Relaxed structures: BaSb2B2O7

In BaSb2B2O7, one B atom in 6 was replaced by Al, Zn or Hg. All runs used one cell of 36 atoms, in which the atoms and the lattice relaxed.

BaSb2B2O7 (R32), relaxed in r2SCAN+D3(BJ)-ATM:
{"group": "R32", "cell": {"a": 5.092, "c": 21.893}, "sites": [["B", "6c", 0, 0, 0.4334], ["Ba", "3a", 0, 0, 0], ["O", "3b", 0, 0, 0.5], ["O", "18f", 0.0277, 0.5661, 0.0745], ["Sb", "6c", 0, 0, 0.2089]]}

Al substituting for B in BaSb2B2O7 (R32), 1 in 6, relaxed in r2SCAN:
36
Lattice="0.0022 2.9691 -7.4458 7.7308 -4.4609 -0.005 -7.7346 -4.4674 -0.0032" pbc="T T T"
O -3.984 -4.12 -5.876
O 1.009 1.041 -5.873
O 1.041 -3.87 -5.767
O -1.29 -3.451 -5.794
O 0.236 -1.633 -5.811
O -4.735 -1.389 -5.849
O 3.773 -3.097 -5.696
O 5.729 -1.719 -5.704
O -1.774 0.363 -5.726
Al -5.153 -2.977 -5.248
B -0.005 -2.977 -5.222
B 5.154 -2.979 -5.181
Sb -2.474 -4.566 -4.727
Sb 2.613 -4.319 -4.713
Sb -0.142 -0.053 -4.735
O -0.027 -2.943 -3.755
O 5.174 -3.005 -3.709
O -5.147 -2.983 -3.533
Sb 0.045 -5.991 -2.771
Sb -2.626 -1.516 -2.726
Sb 2.577 -1.433 -2.747
B -0.009 -2.971 -2.297
B 5.157 -2.986 -2.259
B -5.15 -2.985 -2.095
O -1.469 -6.62 -1.696
O 0.193 -4.339 -1.737
O 5.326 -4.347 -1.668
O -1.278 -2.481 -1.694
O 3.886 -2.443 -1.696
O 1.073 -2.13 -1.713
O 1.311 -6.874 -1.561
O -5.01 -4.363 -1.544
O -4.038 -2.169 -1.533
Ba -0.012 -8.869 -0.116
Ba -2.515 -4.511 -0.116
Ba 2.509 -4.478 -0.117

Zn substituting for B in BaSb2B2O7 (R32), 1 in 6, relaxed in r2SCAN:
36
Lattice="0.2949 3.0333 -7.5627 7.6055 -4.1718 -0.1516 -7.8541 -4.6035 0.2785" pbc="T T T"
O 1.052 0.964 -6.188
O 5.906 -1.633 -5.974
O -4.594 -1.395 -5.965
O 3.828 -2.882 -5.916
O 0.297 -1.66 -5.931
O -1.305 -3.424 -5.767
O 3.859 0.147 -5.605
O 0.953 -3.933 -5.415
B 5.171 -2.731 -5.328
O -1.741 0.163 -5.343
B -0.041 -2.89 -5.19
Zn -5.154 -2.995 -5.079
Sb 2.802 -4.159 -4.815
Sb 0.142 -0.048 -4.816
Sb -2.261 -4.661 -4.556
O 5.025 -2.332 -3.87
O -0.22 -2.489 -3.757
O -5.557 -2.451 -3.243
Sb 2.6 -1.384 -2.897
Sb 0.035 -5.982 -2.684
Sb -2.624 -1.663 -2.694
B 5.188 -2.668 -2.435
B 0.014 -2.804 -2.33
O 0.467 -4.183 -2.054
O 5.519 -4.08 -2.15
B -5.186 -2.867 -1.866
O -4.827 -4.291 -1.723
O 3.922 -2.286 -1.736
O 1.082 -1.92 -1.748
O -1.244 -2.531 -1.588
O -1.565 -6.468 -1.544
O -4.03 -2.081 -1.356
O 1.191 -6.708 -1.245
Ba 2.346 -4.185 -0.049
Ba -0.248 -8.709 0.07
Ba -2.683 -4.47 0.074

Zn substituting for B in BaSb2B2O7 (R32), 1 in 6, relaxed in PBEsol:
36
Lattice="0.3006 3.0063 -7.53 7.5532 -4.1121 -0.1496 -7.8243 -4.5818 0.2766" pbc="T T T"
O 1.029 0.961 -6.192
O -4.57 -1.403 -5.972
O 3.791 -2.843 -5.898
O 0.315 -1.662 -5.927
O 5.888 -1.616 -5.936
O -1.341 -3.372 -5.757
O 3.787 0.088 -5.534
O 0.891 -3.95 -5.335
B 5.125 -2.692 -5.289
O -1.754 0.124 -5.258
B -0.071 -2.865 -5.17
Zn -5.149 -2.989 -5.083
Sb 2.775 -4.134 -4.773
Sb 0.159 -0.055 -4.776
Sb -2.274 -4.617 -4.506
O 4.955 -2.253 -3.835
O -0.265 -2.413 -3.742
O -5.514 -2.389 -3.258
Sb 2.598 -1.389 -2.91
Sb 0.013 -5.931 -2.696
Sb -2.601 -1.66 -2.71
B 5.159 -2.621 -2.398
B 0.012 -2.762 -2.312
O 5.558 -4.022 -2.169
O 0.52 -4.127 -2.089
B -5.141 -2.844 -1.884
O -4.716 -4.255 -1.792
O 3.882 -2.305 -1.694
O 1.054 -1.855 -1.731
O -1.249 -2.548 -1.562
O -1.592 -6.372 -1.507
O 1.173 -6.688 -1.256
O -4.015 -2.038 -1.343
Ba 2.307 -4.141 -0.043
Ba -0.291 -8.616 0.086
Ba -2.682 -4.4 0.076

Zn substituting for B in BaSb2B2O7 (R32), 1 in 6, relaxed in r2SCAN+D3(BJ)-ATM:
36
Lattice="0.3029 3.0274 -7.5179 7.5783 -4.1436 -0.1517 -7.8388 -4.596 0.2852" pbc="T T T"
O 1.048 0.961 -6.16
O 3.813 -2.869 -5.89
O 0.299 -1.655 -5.904
O 5.887 -1.619 -5.948
O -4.583 -1.395 -5.94
O -1.316 -3.407 -5.734
O 3.839 0.132 -5.532
O 0.935 -3.928 -5.36
B 5.152 -2.71 -5.299
O -1.733 0.153 -5.286
B -0.051 -2.876 -5.16
Zn -5.144 -2.987 -5.054
Sb 2.791 -4.141 -4.778
Sb 0.154 -0.048 -4.777
Sb -2.253 -4.646 -4.509
O 5 -2.29 -3.844
O -0.235 -2.456 -3.73
O -5.543 -2.419 -3.225
Sb 2.595 -1.38 -2.891
Sb 0.028 -5.959 -2.67
Sb -2.614 -1.664 -2.685
B 5.173 -2.644 -2.411
B 0.014 -2.784 -2.305
O 0.472 -4.162 -2.05
O 5.509 -4.055 -2.149
B -5.168 -2.855 -1.851
O -4.801 -4.276 -1.733
O 3.91 -2.271 -1.712
O 1.082 -1.903 -1.729
O -1.241 -2.52 -1.561
O -1.563 -6.441 -1.514
O -4.015 -2.071 -1.338
O 1.184 -6.682 -1.229
Ba 2.338 -4.155 -0.05
Ba -0.266 -8.668 0.075
Ba -2.677 -4.443 0.073

Hg substituting for B in BaSb2B2O7 (R32), 1 in 6, spin-polarized, relaxed in r2SCAN:
36
Lattice="-0.163 2.9941 -7.5909 7.8754 -4.3621 0.2137 -7.8797 -4.3764 -0.1157" pbc="T T T"
O -3.877 -3.954 -6.414
O 0.7 0.874 -6.426
O -1.238 -3.389 -5.956
O -1.959 0.362 -5.936
Hg -5.676 -2.411 -5.779
O 1.103 -3.85 -5.671
O 3.831 -2.745 -5.74
O 0.333 -1.625 -5.632
O 5.957 -1.649 -5.383
B -0.03 -2.991 -5.21
O -4.348 -1.03 -5.203
B 5.185 -2.85 -5.141
Sb -2.693 -4.273 -4.95
Sb -0.3 0.074 -4.929
Sb 2.675 -3.711 -4.488
O -0.296 -3.13 -3.763
O 4.954 -3.11 -3.674
O -5.49 -3.587 -3.383
Sb -2.716 -1.53 -2.856
Sb 0.122 -5.8 -2.762
Sb 2.571 -1.164 -2.591
B -0.142 -2.895 -2.33
B 5.144 -2.9 -2.244
B -5.39 -3.03 -1.996
O 0.849 -1.82 -1.958
O -1.561 -6.438 -1.946
O -4.269 -2.102 -1.781
O 0.232 -4.172 -1.66
O -1.414 -2.453 -1.692
O 5.269 -4.22 -1.566
O 3.944 -2.234 -1.633
O 1.232 -6.707 -1.396
O -5.219 -4.277 -1.172
Ba -2.563 -4.554 -0.072
Ba 2.581 -4.31 -0.003
Ba 7.605 -4.279 0.012

Hg substituting for B in BaSb2B2O7 (R32), 1 in 6, spin-polarized, relaxed in PBEsol:
36
Lattice="-0.2123 2.9883 -7.5811 7.8483 -4.3728 0.2575 -7.7898 -4.2732 -0.1314" pbc="T T T"
O -3.829 -3.886 -6.422
O 0.674 0.858 -6.444
O -1.222 -3.263 -5.94
O -1.956 0.378 -5.944
Hg -5.612 -2.354 -5.786
O 1.093 -3.84 -5.665
O 3.818 -2.724 -5.715
O 0.439 -1.596 -5.431
O 5.953 -1.651 -5.263
B -0.012 -2.968 -5.155
O -4.276 -1.007 -5.173
B 5.155 -2.856 -5.091
Sb -2.676 -4.164 -4.912
Sb -0.308 0.134 -4.871
Sb 2.663 -3.697 -4.44
O -0.317 -3.24 -3.722
O 4.877 -3.163 -3.633
O -5.509 -3.497 -3.428
Sb -2.658 -1.453 -2.893
Sb 0.178 -5.689 -2.761
Sb 2.561 -1.171 -2.612
B -0.151 -2.87 -2.293
B 5.103 -2.885 -2.2
B -5.371 -2.924 -2.051
O -1.593 -6.2 -2.012
O 0.76 -1.711 -2.035
O -4.307 -1.914 -1.899
O -1.445 -2.471 -1.677
O 0.306 -4.09 -1.584
O 3.863 -2.321 -1.577
O 5.368 -4.177 -1.512
O 1.212 -6.671 -1.349
O -5.091 -4.151 -1.222
Ba -2.523 -4.507 -0.069
Ba 2.589 -4.318 0.057
Ba 7.611 -4.309 0.098

Hg substituting for B in BaSb2B2O7 (R32), 1 in 6, spin-polarized, relaxed in r2SCAN+D3(BJ)-ATM:
36
Lattice="-0.177 2.9881 -7.5377 7.8568 -4.3566 0.2257 -7.8513 -4.3531 -0.1244" pbc="T T T"
O -3.868 -3.939 -6.371
O 0.692 0.866 -6.396
O -1.237 -3.365 -5.921
O -1.951 0.37 -5.907
Hg -5.661 -2.387 -5.767
O 3.822 -2.734 -5.706
O 1.102 -3.839 -5.642
O 0.344 -1.616 -5.563
O 5.946 -1.641 -5.311
B -0.029 -2.984 -5.173
O -4.328 -1.022 -5.171
B 5.169 -2.844 -5.098
Sb -2.69 -4.243 -4.903
Sb -0.302 0.087 -4.885
Sb 2.668 -3.698 -4.448
O -0.302 -3.154 -3.73
O 4.922 -3.12 -3.637
O -5.494 -3.576 -3.373
Sb -2.704 -1.515 -2.849
Sb 0.13 -5.772 -2.746
Sb 2.564 -1.164 -2.575
B -0.148 -2.888 -2.301
B 5.122 -2.897 -2.21
B -5.382 -3.012 -1.989
O 0.836 -1.807 -1.952
O -1.558 -6.405 -1.941
O -4.264 -2.08 -1.791
O -1.42 -2.443 -1.672
O 0.226 -4.158 -1.622
O 3.923 -2.237 -1.6
O 5.258 -4.212 -1.533
O 1.227 -6.684 -1.373
O -5.199 -4.255 -1.164
Ba -2.542 -4.534 -0.079
Ba 2.574 -4.301 0.003
Ba 7.586 -4.273 0.027

Hg substituting for B in BaSb2B2O7 (R32), 1 in 6, spin-polarized, relaxed in HSE06:
36
Lattice="-0.1493 2.9938 -7.6688 7.8563 -4.3433 0.2093 -7.8712 -4.376 -0.103" pbc="T T T"
O -3.871 -3.935 -6.468
O 0.705 0.889 -6.47
O -1.233 -3.386 -6
O -1.963 0.354 -5.984
O 3.815 -2.726 -5.77
Hg -5.669 -2.408 -5.803
O 1.1 -3.834 -5.694
O 0.322 -1.616 -5.698
O 5.942 -1.639 -5.468
B -0.031 -2.976 -5.253
B 5.173 -2.834 -5.19
O -4.355 -1.029 -5.23
Sb -2.686 -4.27 -5.012
Sb -0.303 0.077 -4.994
Sb 2.666 -3.692 -4.523
O -0.309 -3.09 -3.806
O 4.971 -3.076 -3.722
O -5.465 -3.596 -3.378
Sb -2.715 -1.54 -2.87
Sb 0.123 -5.799 -2.774
Sb 2.57 -1.153 -2.596
B -0.137 -2.882 -2.375
B 5.149 -2.881 -2.293
O -1.567 -6.401 -1.966
B -5.374 -3.029 -1.998
O 0.842 -1.798 -1.996
O -4.27 -2.085 -1.789
O 0.267 -4.153 -1.72
O -1.411 -2.467 -1.723
O 3.937 -2.24 -1.676
O 5.293 -4.201 -1.619
O 1.217 -6.71 -1.412
O -5.192 -4.271 -1.175
Ba -2.567 -4.565 -0.044
Ba 2.581 -4.299 0.015
Ba 7.578 -4.273 0.008
